Relaxed structures from a DFT study of RuCp2 adsorbed on β-Si3N4(0001) with 6.0 NH2 and 6.0 NH per nm²

They can include metastable forms and reference structures, such as a clean host or a free molecule. Learned potentials proposed many of the starting structures, and made any amorphous part.

A slab (C10H55N69RuSi45), relaxed in r2SCAN+rVV10 with the first 60 atoms held:
180
Lattice="13.1581 0 0 -6.5791 11.3953 0 0 0 30" pbc="T T F"
H 10.907 0.976 5
H 6.859 1.361 5
H 1.971 1.461 5
H 4.328 4.775 5
H 0.28 5.159 5
H 8.55 5.26 5
H -2.251 8.573 5
H 6.859 8.957 5
H 1.971 9.058 5
H 4.546 1.866 5.36
H -0.657 2.727 5.36
H 9.268 3.005 5.359
H -2.033 5.664 5.36
H 5.922 6.525 5.36
H 2.689 6.803 5.359
H 4.546 9.463 5.36
H -0.657 10.323 5.36
H -3.89 10.602 5.359
N 8.772 0 6.197
Si 10.487 0.212 6.197
Si 7.731 1.379 6.197
Si 1.52 2.207 6.197
N -0.203 2.392 6.197
N 4.609 2.426 6.197
N 8.752 2.779 6.197
N 2.193 3.798 6.197
Si 3.908 4.011 6.197
Si 1.152 5.177 6.197
Si 8.099 6.006 6.197
N -1.97 6.225 6.197
N 6.376 6.191 6.197
N 2.173 6.577 6.197
N -4.386 7.597 6.197
Si -2.672 7.809 6.197
Si 7.731 8.975 6.197
Si 1.52 9.804 6.197
N -0.203 9.989 6.197
N 4.609 10.023 6.197
N -4.406 10.375 6.197
N 4.386 0 7.649
N 10.985 1.02 7.649
N 1.97 1.372 7.649
N 6.782 1.406 7.649
Si 5.059 1.591 7.649
Si -1.152 2.42 7.649
Si 9.251 3.586 7.649
N -2.193 3.799 7.649
N 4.406 4.818 7.649
N 0.203 5.205 7.649
N 8.549 5.171 7.649
Si -1.52 5.389 7.649
Si 5.427 6.218 7.649
Si 2.672 7.384 7.649
N 4.386 7.597 7.649
N -2.173 8.617 7.649
N 1.97 8.969 7.649
N 6.782 9.003 7.649
Si 5.059 9.188 7.649
Si -1.152 10.017 7.649
Si -3.908 11.183 7.649
N 8.772 0 9.132
Si 10.493 0.201 9.102
Si 7.738 1.391 9.102
Si 1.505 2.208 9.102
N -0.219 2.392 9.095
N 4.617 2.413 9.096
N 8.759 2.792 9.095
N 2.192 3.799 9.131
Si 3.913 3.999 9.102
Si 1.158 5.189 9.103
Si 8.085 6.007 9.102
N -1.962 6.211 9.094
N 6.36 6.19 9.095
N 2.181 6.591 9.095
N -4.386 7.597 9.131
Si -2.664 7.797 9.101
Si 7.739 8.988 9.102
Si 1.506 9.805 9.102
N -0.219 9.989 9.095
N 4.617 10.01 9.095
N -4.399 10.39 9.095
N 10.99 1.004 10.556
N 1.951 1.378 10.557
N 6.795 1.421 10.557
Si 5.074 1.588 10.558
Si -1.163 2.41 10.556
Si 9.246 3.603 10.556
N -2.194 3.799 10.648
N 4.41 4.802 10.556
N 0.215 5.221 10.558
N 8.53 5.175 10.556
Si -1.505 5.386 10.557
Si 5.416 6.206 10.556
Si 2.669 7.4 10.556
N 4.387 7.597 10.649
N -2.167 8.598 10.554
N 1.954 8.973 10.555
N 6.794 9.015 10.556
Si 5.076 9.185 10.556
Si -1.163 10.004 10.556
Si -3.915 11.2 10.558
N 4.385 0 10.655
N -0.159 2.422 11.938
N 4.564 2.455 11.941
N 8.752 2.728 11.94
N 6.42 6.214 11.939
N -2.021 6.25 11.937
N 2.177 6.525 11.94
N -0.15 10.023 11.935
N 4.567 10.052 11.938
N -4.41 10.322 11.939
Si 10.48 0.229 12.021
Si 7.726 1.364 12.018
Si 1.536 2.212 12.021
Si 3.897 4.027 12.02
Si 1.143 5.165 12.022
Si 8.114 6.006 12.02
Si -2.686 7.823 12.017
Si 7.721 8.958 12.019
Si 1.544 9.807 12.017
N 8.775 0.002 12.185
N 2.192 3.802 12.183
N 8.768 7.595 12.183
H 4.133 1.824 12.617
H 9.51 2.683 12.621
H -0.5 3.096 12.623
H -2.433 5.618 12.622
H 2.939 6.47 12.615
H 6.077 6.891 12.62
H 4.156 9.42 12.624
H -3.643 10.259 12.609
H -0.476 10.719 12.605
N 10.918 1.131 13.429
N 6.722 1.289 13.426
N 2.103 1.38 13.419
N 4.335 4.929 13.429
N 0.143 5.101 13.43
N 8.676 5.178 13.431
N -2.242 8.745 13.396
N 6.723 8.883 13.429
N 2.109 8.976 13.424
H -1.274 9.008 13.503
H 1.812 0.425 13.561
H 11.898 1.334 13.569
H 6.063 2.041 13.57
H 8.363 4.228 13.569
H 5.315 5.13 13.567
H -0.524 5.849 13.562
H 1.832 8.014 13.551
H 6.065 9.632 13.593
H 10.48 0.812 14.282
H 7.213 1.053 14.277
H 2.105 1.902 14.284
H 3.898 4.608 14.282
H 0.634 4.889 14.288
H 8.611 5.718 14.282
H -2.656 8.509 14.287
H 7.193 8.6 14.276
H 2.057 9.504 14.283
H -1.934 11.334 14.497
H 0.067 8.317 15.21
H -4.148 10.05 15.331
C -2.304 11.302 15.509
C -3.474 10.618 15.957
H -2.124 7.022 16.094
C -0.313 8.331 16.221
C 4.86 0.556 16.639
H 5.753 1.162 16.63
C -1.478 7.651 16.688
Ru -1.736 9.8 16.992
C 0.27 9.019 17.33
H 1.166 9.619 17.306
C -3.613 10.841 17.361
C 4.053 0.271 17.785
H -4.403 10.461 17.991
C -1.617 7.918 18.085
C -0.535 8.762 18.482
H -2.396 7.541 18.729
H 4.232 0.62 18.79
H -0.354 9.139 19.477

A slab (C10H55N69RuSi45), relaxed in r2SCAN+rVV10 with the first 60 atoms held:
180
Lattice="13.1581 0 0 -6.5791 11.3953 0 0 0 30" pbc="T T F"
H 10.907 0.976 5
H 6.859 1.361 5
H 1.971 1.461 5
H 4.328 4.775 5
H 0.28 5.159 5
H 8.55 5.26 5
H -2.251 8.573 5
H 6.859 8.957 5
H 1.971 9.058 5
H 4.546 1.866 5.36
H -0.657 2.727 5.36
H 9.268 3.005 5.359
H -2.033 5.664 5.36
H 5.922 6.525 5.36
H 2.689 6.803 5.359
H 4.546 9.463 5.36
H -0.657 10.323 5.36
H -3.89 10.602 5.359
N 8.772 0 6.197
Si 10.487 0.212 6.197
Si 7.731 1.379 6.197
Si 1.52 2.207 6.197
N -0.203 2.392 6.197
N 4.609 2.426 6.197
N 8.752 2.779 6.197
N 2.193 3.798 6.197
Si 3.908 4.011 6.197
Si 1.152 5.177 6.197
Si 8.099 6.006 6.197
N -1.97 6.225 6.197
N 6.376 6.191 6.197
N 2.173 6.577 6.197
N -4.386 7.597 6.197
Si -2.672 7.809 6.197
Si 7.731 8.975 6.197
Si 1.52 9.804 6.197
N -0.203 9.989 6.197
N 4.609 10.023 6.197
N -4.406 10.375 6.197
N 4.386 0 7.649
N 10.985 1.02 7.649
N 1.97 1.372 7.649
N 6.782 1.406 7.649
Si 5.059 1.591 7.649
Si -1.152 2.42 7.649
Si 9.251 3.586 7.649
N -2.193 3.799 7.649
N 4.406 4.818 7.649
N 0.203 5.205 7.649
N 8.549 5.171 7.649
Si -1.52 5.389 7.649
Si 5.427 6.218 7.649
Si 2.672 7.384 7.649
N 4.386 7.597 7.649
N -2.173 8.617 7.649
N 1.97 8.969 7.649
N 6.782 9.003 7.649
Si 5.059 9.188 7.649
Si -1.152 10.017 7.649
Si -3.908 11.183 7.649
N 8.772 0 9.132
Si 10.493 0.201 9.102
Si 7.738 1.39 9.102
Si 1.506 2.208 9.103
N -0.219 2.392 9.095
N 4.617 2.413 9.096
N 8.76 2.792 9.095
N 2.192 3.799 9.131
Si 3.913 3.999 9.102
Si 1.158 5.189 9.103
Si 8.085 6.007 9.102
N -1.962 6.211 9.095
N 6.36 6.19 9.095
N 2.181 6.59 9.095
N -4.386 7.597 9.131
Si -2.664 7.797 9.101
Si 7.738 8.987 9.102
Si 1.506 9.805 9.101
N -0.219 9.989 9.095
N 4.617 10.011 9.095
N -4.399 10.39 9.095
N 10.99 1.005 10.556
N 1.952 1.378 10.557
N 6.795 1.42 10.557
Si 5.074 1.588 10.558
Si -1.163 2.41 10.557
Si 9.246 3.602 10.556
N -2.193 3.799 10.649
N 4.41 4.801 10.556
N 0.215 5.22 10.558
N 8.53 5.174 10.556
Si -1.505 5.386 10.557
Si 5.416 6.206 10.556
Si 2.669 7.399 10.556
N 4.387 7.597 10.649
N -2.167 8.599 10.553
N 1.955 8.972 10.555
N 6.794 9.015 10.555
Si 5.075 9.184 10.556
Si -1.163 10.004 10.556
Si -3.914 11.199 10.558
N 4.385 0 10.655
N -0.157 2.421 11.94
N 4.565 2.454 11.941
N 8.751 2.728 11.941
N 6.419 6.214 11.939
N -2.021 6.252 11.938
N 2.178 6.523 11.939
N -0.15 10.023 11.935
N 4.568 10.053 11.938
N -4.412 10.322 11.939
Si 10.48 0.229 12.02
Si 7.726 1.364 12.017
Si 1.537 2.21 12.022
Si 3.897 4.027 12.02
Si 1.144 5.163 12.022
Si 8.114 6.006 12.019
Si -2.688 7.824 12.016
Si 7.72 8.958 12.019
Si 1.545 9.807 12.016
N 8.775 0.003 12.184
N 2.193 3.8 12.184
N 8.767 7.595 12.181
H 4.138 1.823 12.619
H 9.509 2.682 12.622
H -0.498 3.095 12.624
H -2.435 5.619 12.622
H 2.942 6.465 12.613
H 6.078 6.891 12.62
H 4.155 9.421 12.623
H -3.647 10.261 12.611
H -0.476 10.72 12.604
N 10.917 1.131 13.429
N 6.722 1.286 13.426
N 2.106 1.378 13.423
N 4.335 4.929 13.429
N 0.143 5.1 13.43
N 8.676 5.178 13.431
N -2.248 8.749 13.395
N 6.722 8.883 13.429
N 2.115 8.976 13.42
H 1.849 8.009 13.541
H -1.282 9.018 13.498
H 1.809 0.424 13.566
H 11.896 1.335 13.569
H 6.065 2.039 13.574
H 8.363 4.228 13.568
H 5.315 5.13 13.566
H -0.526 5.848 13.557
H 6.065 9.632 13.59
H 10.479 0.812 14.282
H 7.215 1.05 14.276
H 2.096 1.904 14.285
H 3.898 4.609 14.282
H 0.634 4.897 14.289
H 8.607 5.718 14.282
H -2.65 8.496 14.287
H 7.198 8.609 14.276
H 2.052 9.498 14.283
H -1.915 11.306 14.569
H 0.084 8.223 15.067
H -4.094 9.993 15.449
C -2.238 11.231 15.596
H -2.068 6.916 16.032
C -0.241 8.209 16.097
C -3.39 10.531 16.067
C -1.385 7.523 16.608
C 4.98 0.432 16.725
H 5.875 1.035 16.701
Ru -1.609 9.663 16.989
H 1.306 9.455 17.134
C 0.407 8.861 17.191
C -3.463 10.693 17.485
C 4.225 0.101 17.893
C -1.443 7.749 18.017
H -4.224 10.288 18.133
C -0.335 8.576 18.378
H -2.188 7.358 18.692
H 4.451 0.405 18.903
H -0.099 8.921 19.373

A slab (C10H55N69RuSi45), relaxed in r2SCAN+rVV10 with the first 60 atoms held:
180
Lattice="13.1581 0 0 -6.5791 11.3953 0 0 0 30" pbc="T T F"
H 10.907 0.976 5
H 6.859 1.361 5
H 1.971 1.461 5
H 4.328 4.775 5
H 0.28 5.159 5
H 8.55 5.26 5
H -2.251 8.573 5
H 6.859 8.957 5
H 1.971 9.058 5
H 4.546 1.866 5.36
H -0.657 2.727 5.36
H 9.268 3.005 5.359
H -2.033 5.664 5.36
H 5.922 6.525 5.36
H 2.689 6.803 5.359
H 4.546 9.463 5.36
H -0.657 10.323 5.36
H -3.89 10.602 5.359
N 8.772 0 6.197
Si 10.487 0.212 6.197
Si 7.731 1.379 6.197
Si 1.52 2.207 6.197
N -0.203 2.392 6.197
N 4.609 2.426 6.197
N 8.752 2.779 6.197
N 2.193 3.798 6.197
Si 3.908 4.011 6.197
Si 1.152 5.177 6.197
Si 8.099 6.006 6.197
N -1.97 6.225 6.197
N 6.376 6.191 6.197
N 2.173 6.577 6.197
N -4.386 7.597 6.197
Si -2.672 7.809 6.197
Si 7.731 8.975 6.197
Si 1.52 9.804 6.197
N -0.203 9.989 6.197
N 4.609 10.023 6.197
N -4.406 10.375 6.197
N 4.386 0 7.649
N 10.985 1.02 7.649
N 1.97 1.372 7.649
N 6.782 1.406 7.649
Si 5.059 1.591 7.649
Si -1.152 2.42 7.649
Si 9.251 3.586 7.649
N -2.193 3.799 7.649
N 4.406 4.818 7.649
N 0.203 5.205 7.649
N 8.549 5.171 7.649
Si -1.52 5.389 7.649
Si 5.427 6.218 7.649
Si 2.672 7.384 7.649
N 4.386 7.597 7.649
N -2.173 8.617 7.649
N 1.97 8.969 7.649
N 6.782 9.003 7.649
Si 5.059 9.188 7.649
Si -1.152 10.017 7.649
Si -3.908 11.183 7.649
N 8.773 0 9.131
Si 10.494 0.201 9.103
Si 7.738 1.39 9.102
Si 1.505 2.208 9.1
N -0.22 2.393 9.095
N 4.618 2.413 9.095
N 8.76 2.792 9.095
N 2.192 3.798 9.131
Si 3.914 3.998 9.102
Si 1.159 5.189 9.102
Si 8.085 6.006 9.103
N -1.962 6.212 9.095
N 6.36 6.19 9.095
N 2.18 6.591 9.095
N -4.386 7.597 9.133
Si -2.665 7.798 9.102
Si 7.738 8.987 9.102
Si 1.506 9.805 9.102
N -0.219 9.989 9.095
N 4.617 10.01 9.095
N -4.398 10.388 9.094
N 10.992 1.002 10.558
N 1.95 1.375 10.551
N 6.797 1.421 10.557
Si 5.078 1.589 10.558
Si -1.163 2.409 10.557
Si 9.246 3.601 10.557
N -2.193 3.799 10.65
N 4.411 4.801 10.556
N 0.215 5.219 10.557
N 8.532 5.174 10.557
Si -1.504 5.386 10.557
Si 5.416 6.206 10.557
Si 2.667 7.4 10.556
N -2.167 8.599 10.558
N 1.953 8.973 10.556
N 6.794 9.014 10.557
Si 5.074 9.183 10.557
Si -1.162 10.006 10.558
Si -3.911 11.199 10.554
N 4.387 0.002 10.652
N 4.385 7.596 10.65
N -0.155 2.423 11.937
N 4.565 2.455 11.94
N 8.755 2.724 11.94
N -2.015 6.25 11.942
N 6.421 6.214 11.94
N 2.172 6.526 11.939
N -0.157 10.015 11.941
N 4.563 10.047 11.94
N -4.398 10.309 11.931
Si 10.48 0.227 12.023
Si 7.726 1.361 12.022
Si 1.54 2.211 12.014
Si 3.898 4.027 12.019
Si 1.144 5.162 12.019
Si 8.115 6.003 12.021
Si -2.682 7.822 12.019
Si 7.722 8.954 12.018
Si 1.539 9.806 12.02
N 8.775 -0.001 12.183
N 2.194 3.801 12.182
N 8.773 7.593 12.186
H 4.12 1.82 12.604
H 9.511 2.68 12.622
H -0.494 3.098 12.622
H -2.438 5.617 12.62
H 2.93 6.484 12.619
H 6.079 6.887 12.625
H 4.135 9.414 12.617
H -3.634 10.249 12.603
H -0.487 10.704 12.617
N 10.924 1.126 13.43
N 6.719 1.283 13.421
N 2.119 1.356 13.384
N 4.332 4.927 13.43
N 0.147 5.091 13.432
N 8.678 5.173 13.429
N -2.244 8.729 13.429
N 6.724 8.891 13.428
N 2.101 8.975 13.428
H 1.854 0.387 13.482
H 6.033 9.618 13.547
H 11.902 1.338 13.561
H 6.035 2.014 13.554
H 8.365 4.222 13.566
H 5.308 5.127 13.595
H -0.525 5.835 13.56
H 1.784 8.026 13.566
H -1.261 8.926 13.56
H 10.495 0.813 14.29
H 7.18 1.043 14.286
H 2.127 1.821 14.28
H 3.848 4.67 14.277
H 0.657 4.904 14.285
H 8.616 5.71 14.283
H -2.669 8.389 14.282
H 7.214 8.692 14.289
H 2.042 9.514 14.282
H -2.5 11.185 14.738
H 4.202 2.44 15.18
H -6.164 11.236 15.296
C 4.203 0.266 15.7
H 0.483 2.496 15.741
C 4.264 1.673 15.938
C 0.589 0.318 16.249
C 0.637 1.727 16.484
Ru 2.563 0.842 17.032
C -2.224 11 16.957
H -2.219 9.932 17.114
C 4.453 1.881 17.339
C -5.783 11.053 17.499
H 7.388 9.985 17.657
H 4.545 2.836 17.833
C 0.876 1.936 17.877
C 4.51 0.601 17.97
H 0.958 2.892 18.37
C 0.972 0.657 18.505
H 4.647 0.418 19.025
H 1.146 0.478 19.555

A slab (C10H55N69RuSi45), relaxed in r2SCAN+rVV10 with the first 60 atoms held:
180
Lattice="13.1581 0 0 -6.5791 11.3953 0 0 0 30" pbc="T T F"
H 10.907 0.976 5
H 6.859 1.361 5
H 1.971 1.461 5
H 4.328 4.775 5
H 0.28 5.159 5
H 8.55 5.26 5
H -2.251 8.573 5
H 6.859 8.957 5
H 1.971 9.058 5
H 4.546 1.866 5.36
H -0.657 2.727 5.36
H 9.268 3.005 5.359
H -2.033 5.664 5.36
H 5.922 6.525 5.36
H 2.689 6.803 5.359
H 4.546 9.463 5.36
H -0.657 10.323 5.36
H -3.89 10.602 5.359
N 8.772 0 6.197
Si 10.487 0.212 6.197
Si 7.731 1.379 6.197
Si 1.52 2.207 6.197
N -0.203 2.392 6.197
N 4.609 2.426 6.197
N 8.752 2.779 6.197
N 2.193 3.798 6.197
Si 3.908 4.011 6.197
Si 1.152 5.177 6.197
Si 8.099 6.006 6.197
N -1.97 6.225 6.197
N 6.376 6.191 6.197
N 2.173 6.577 6.197
N -4.386 7.597 6.197
Si -2.672 7.809 6.197
Si 7.731 8.975 6.197
Si 1.52 9.804 6.197
N -0.203 9.989 6.197
N 4.609 10.023 6.197
N -4.406 10.375 6.197
N 4.386 0 7.649
N 10.985 1.02 7.649
N 1.97 1.372 7.649
N 6.782 1.406 7.649
Si 5.059 1.591 7.649
Si -1.152 2.42 7.649
Si 9.251 3.586 7.649
N -2.193 3.799 7.649
N 4.406 4.818 7.649
N 0.203 5.205 7.649
N 8.549 5.171 7.649
Si -1.52 5.389 7.649
Si 5.427 6.218 7.649
Si 2.672 7.384 7.649
N 4.386 7.597 7.649
N -2.173 8.617 7.649
N 1.97 8.969 7.649
N 6.782 9.003 7.649
Si 5.059 9.188 7.649
Si -1.152 10.017 7.649
Si -3.908 11.183 7.649
N 8.773 0 9.132
Si 10.494 0.201 9.103
Si 7.738 1.39 9.102
Si 1.505 2.208 9.1
N -0.22 2.393 9.095
N 4.618 2.413 9.095
N 8.76 2.792 9.095
N 2.192 3.799 9.131
Si 3.914 3.998 9.102
Si 1.159 5.189 9.102
Si 8.085 6.006 9.103
N -1.962 6.211 9.096
N 6.36 6.19 9.095
N 2.18 6.591 9.095
N -4.386 7.597 9.133
Si -2.665 7.797 9.102
Si 7.738 8.987 9.102
Si 1.506 9.805 9.102
N -0.219 9.989 9.095
N 4.617 10.01 9.095
N -4.398 10.388 9.093
N 1.951 1.375 10.549
N 10.992 1.002 10.558
N 6.796 1.42 10.558
Si 5.077 1.589 10.557
Si -1.162 2.408 10.558
Si 9.246 3.6 10.558
N 4.411 4.802 10.556
N 0.216 5.218 10.557
N 8.532 5.174 10.557
Si -1.504 5.385 10.557
Si 5.416 6.206 10.557
Si 2.666 7.4 10.556
N 4.385 7.596 10.649
N -2.166 8.599 10.557
N 1.952 8.973 10.556
N 6.793 9.014 10.556
Si 5.074 9.183 10.556
Si -1.162 10.006 10.557
Si -3.911 11.199 10.553
N 4.387 0.001 10.651
N -2.193 3.798 10.651
N -0.153 2.422 11.937
N 4.567 2.456 11.94
N 8.753 2.724 11.94
N -2.014 6.25 11.943
N 6.421 6.214 11.939
N 2.172 6.526 11.939
N -0.157 10.016 11.94
N 4.56 10.047 11.94
N -4.397 10.308 11.929
Si 10.478 0.227 12.022
Si 7.724 1.362 12.023
Si 1.542 2.21 12.013
Si 3.899 4.027 12.02
Si 1.145 5.161 12.019
Si 8.116 6.003 12.021
Si -2.682 7.822 12.019
Si 7.723 8.954 12.017
Si 1.538 9.806 12.02
N 8.774 -0.001 12.184
N 2.195 3.801 12.182
N 8.773 7.592 12.186
H 4.123 1.821 12.605
H 9.509 2.681 12.623
H -0.491 3.099 12.621
H -2.437 5.616 12.621
H 2.932 6.483 12.618
H 6.079 6.885 12.626
H 4.133 9.414 12.616
H -3.633 10.251 12.602
H -0.49 10.702 12.617
N 10.923 1.128 13.428
N 6.718 1.284 13.424
N 2.127 1.353 13.38
N 4.33 4.93 13.429
N 0.15 5.088 13.434
N 8.678 5.173 13.43
N -2.243 8.73 13.429
N 6.723 8.892 13.426
N 2.1 8.974 13.428
H 1.851 0.387 13.476
H 6.03 9.618 13.539
H 11.903 1.339 13.554
H 6.04 2.02 13.558
H 8.366 4.222 13.567
H 5.306 5.126 13.598
H -0.521 5.833 13.563
H 1.784 8.024 13.563
H -1.26 8.927 13.556
H 10.501 0.811 14.29
H 7.189 1.052 14.287
H 2.118 1.821 14.277
H 3.841 4.675 14.274
H 0.665 4.907 14.285
H 8.617 5.71 14.283
H -2.661 8.384 14.282
H 7.214 8.7 14.288
H 2.038 9.512 14.282
H -2.563 11.215 14.894
H 4.138 2.484 15.228
H -6.245 11.244 15.27
H 0.367 2.53 15.534
C 4.088 0.334 15.841
C 4.148 1.75 16.02
C 0.452 0.392 16.196
C 0.482 1.814 16.335
Ru 2.377 0.977 17.049
C -2.419 11.123 17.132
H -2.437 10.063 17.337
C 4.256 2.019 17.42
C -5.99 11.215 17.498
C 0.642 2.119 17.721
H 7.176 10.161 17.731
H 4.328 2.994 17.876
C 4.264 0.767 18.108
H 0.694 3.108 18.15
C 0.707 0.888 18.441
H 4.338 0.631 19.176
H 0.821 0.784 19.508
